Relaxed crystal structures

CuIn2Ge2N5 (Pmmm), relaxed in r2SCAN:
{"group": "Pmmm", "cell": {"a": 3.165, "b": 3.214, "c": 12.786}, "sites": [["Cu", "1a", 0, 0, 0], ["In", "2q", 0, 0, 0.3851], ["Ge", "2t", 0.5, 0.5, 0.1829], ["N", "1d", 0.5, 0, 0.5], ["N", "2r", 0, 0.5, 0.2709], ["N", "2s", 0.5, 0, 0.1081]]}

CuIn2Ge2N5 (P21), relaxed in r2SCAN:
{"group": "P2_1", "cell": {"a": 5.806, "b": 5.379, "c": 8.661, "beta": 109.59}, "sites": [["Ge", "2a", 0.1492, -0.0052, -0.0092], ["Cu", "2a", 0.7766, 0.0137, 0.1976], ["In", "2a", 0.3486, 0.0023, 0.3843], ["Ge", "2a", 0.9645, 0, 0.5971], ["In", "2a", 0.5623, 0.0014, 0.8203], ["N", "2a", 0.1293, 0.3427, -0.0073], ["N", "2a", 0.8036, 0.396, 0.2047], ["N", "2a", 0.3436, 0.4049, 0.3999], ["N", "2a", 0.9721, 0.3467, 0.5765], ["N", "2a", 0.5839, 0.3996, 0.8337]]}

CuIn2Ge2N5 (R-3m), relaxed in r2SCAN:
{"group": "R-3m", "cell": {"a": 3.228, "c": 41.456}, "sites": [["Cu", "3b", 0, 0, 0.5], ["In", "6c", 0, 0, 0.3662], ["Ge", "6c", 0, 0, 0.2296], ["N", "3a", 0, 0, 0], ["N", "6c", 0, 0, 0.2717], ["N", "6c", 0, 0, 0.4547]]}

CuIn2Ge2N5 (P1), relaxed in r2SCAN:
{"group": "P1", "cell": {"a": 6.728, "b": 14.163, "c": 5.401, "alpha": 90.17, "beta": 89.99, "gamma": 95.77}, "sites": [["In", "1a", 0.018, 0.072, 0], ["In", "1a", 0.51, 0.0701, 0.002], ["In", "1a", 0.9834, 0.9288, 0.5003], ["In", "1a", 0.4816, 0.9234, 0.5032], ["Ge", "1a", 0.3256, 0.2686, -0.0165], ["Cu", "1a", 0.8111, 0.2627, 0.0012], ["Cu", "1a", 0.273, 0.1301, 0.4919], ["Ge", "1a", 0.7698, 0.1295, 0.5023], ["Ge", "1a", 0.1125, 0.4616, -0.0099], ["In", "1a", 0.6173, 0.4607, -0.0078], ["In", "1a", 0.084, 0.3222, 0.4897], ["Ge", "1a", 0.5822, 0.3235, 0.4881], ["Ge", "1a", 0.405, 0.6541, -0.007], ["Cu", "1a", 0.8972, 0.6513, 0.0028], ["Cu", "1a", 0.3595, 0.5245, 0.5058], ["Ge", "1a", 0.8759, 0.5163, 0.489], ["Ge", "1a", 0.2194, 0.851, 0.0065], ["In", "1a", 0.7205, 0.8418, 0.0018], ["In", "1a", 0.1687, 0.7086, 0.4988], ["Ge", "1a", 0.6671, 0.7074, 0.4942], ["N", "1a", 0.9908, 0.0715, 0.392], ["N", "1a", 0.5309, 0.0657, 0.3943], ["N", "1a", 0.0059, 0.9152, 0.899], ["N", "1a", 0.4605, 0.9164, 0.9038], ["N", "1a", 0.3485, 0.2747, 0.3298], ["N", "1a", 0.7927, 0.2551, 0.3847], ["N", "1a", 0.2803, 0.1468, 0.8688], ["N", "1a", 0.7758, 0.1285, 0.8402], ["N", "1a", 0.0918, 0.4668, 0.3379], ["N", "1a", 0.6322, 0.452, 0.3938], ["N", "1a", 0.1071, 0.3348, 0.8922], ["N", "1a", 0.5604, 0.3221, 0.834], ["N", "1a", 0.4336, 0.6589, 0.3372], ["N", "1a", 0.8804, 0.6431, 0.3866], ["N", "1a", 0.3536, 0.5299, 0.8872], ["N", "1a", 0.9021, 0.5144, 0.8349], ["N", "1a", 0.2129, 0.8519, 0.3511], ["N", "1a", 0.7173, 0.8354, 0.4029], ["N", "1a", 0.1928, 0.7242, 0.9], ["N", "1a", 0.6436, 0.7034, 0.8402]]}

CuIn2Ge2N5 (Cmc21), relaxed in r2SCAN:
{"group": "Cmc2_1", "cell": {"a": 16.129, "b": 5.889, "c": 5.398}, "sites": [["Cu", "4a", 0, 0.1493, 0], ["Ge", "8b", 0.092, 0.6569, -0.0157], ["In", "8b", 0.1911, 0.1689, -0.0091], ["N", "4a", 0, 0.1841, 0.3804], ["N", "8b", 0.0981, 0.6262, 0.3293], ["N", "8b", 0.1888, 0.1842, 0.3908]]}

CuIn2Ge2N5 (Pna21), relaxed in r2SCAN:
{"group": "Pna2_1", "cell": {"a": 5.858, "b": 16.395, "c": 5.382}, "sites": [["Ge", "4a", 0.1497, 0.0052, 0], ["Cu", "4a", 0.648, 0.0857, 0.0065], ["Ge", "4a", 0.1965, 0.2024, 0.013], ["In", "4a", 0.6463, 0.9093, 0.0055], ["In", "4a", 0.1443, 0.8072, 0.0085], ["N", "4a", 0.1353, -0.0031, 0.347], ["N", "4a", 0.6939, 0.0846, 0.3826], ["N", "4a", 0.1964, 0.2003, 0.3584], ["N", "4a", 0.6936, 0.8999, 0.4053], ["N", "4a", 0.1022, 0.7822, 0.3983]]}

CuIn2Ge2N5 (Cmc21), relaxed in r2SCAN:
{"group": "Cmc2_1", "cell": {"a": 16.116, "b": 6.142, "c": 5.449}, "sites": [["Cu", "4a", 0, 0.0198, 0.18], ["Ge", "8b", 0.0994, 0.6474, 0.0121], ["In", "8b", 0.1923, 0.1687, 1.0164], ["N", "4a", 0, 0.2084, 0.4466], ["N", "8b", 0.1133, 0.606, 0.3424], ["N", "8b", 0.1885, 0.1722, 0.415]]}

CuIn2Ge2N5 (Pbcn), relaxed in r2SCAN:
{"group": "Pbcn", "cell": {"a": 16.084, "b": 6.159, "c": 5.453}, "sites": [["Cu", "4a", 0, 0, 0], ["Ge", "8d", 0.0994, 0.6464, 0.8078], ["In", "8d", 0.1921, 0.1682, 0.8126], ["N", "4c", 0, 0.2079, 0.25], ["N", "8d", 0.1132, 0.6059, 0.1382], ["N", "8d", 0.1886, 0.1723, 0.2114]]}

CuIn2Ge2N5 (Cc), relaxed in r2SCAN:
{"group": "Cc", "cell": {"a": 5.793, "b": 16.362, "c": 6.479, "beta": 124}, "sites": [["Ge", "4a", 0, 0.9942, 0], ["Cu", "4a", 0.4994, 0.0991, 0.024], ["In", "4a", 0.0034, 0.1896, -0.0024], ["Ge", "4a", 0.5138, 0.297, 0.0015], ["In", "4a", 0.0063, 0.407, 0.0002], ["N", "4a", 0.212, 0.9954, 0.3571], ["N", "4a", 0.8077, 0.1056, 0.404], ["N", "4a", 0.2492, 0.202, 0.3923], ["N", "4a", 0.7526, 0.2884, 0.3509], ["N", "4a", 0.2601, 0.4184, 0.393]]}
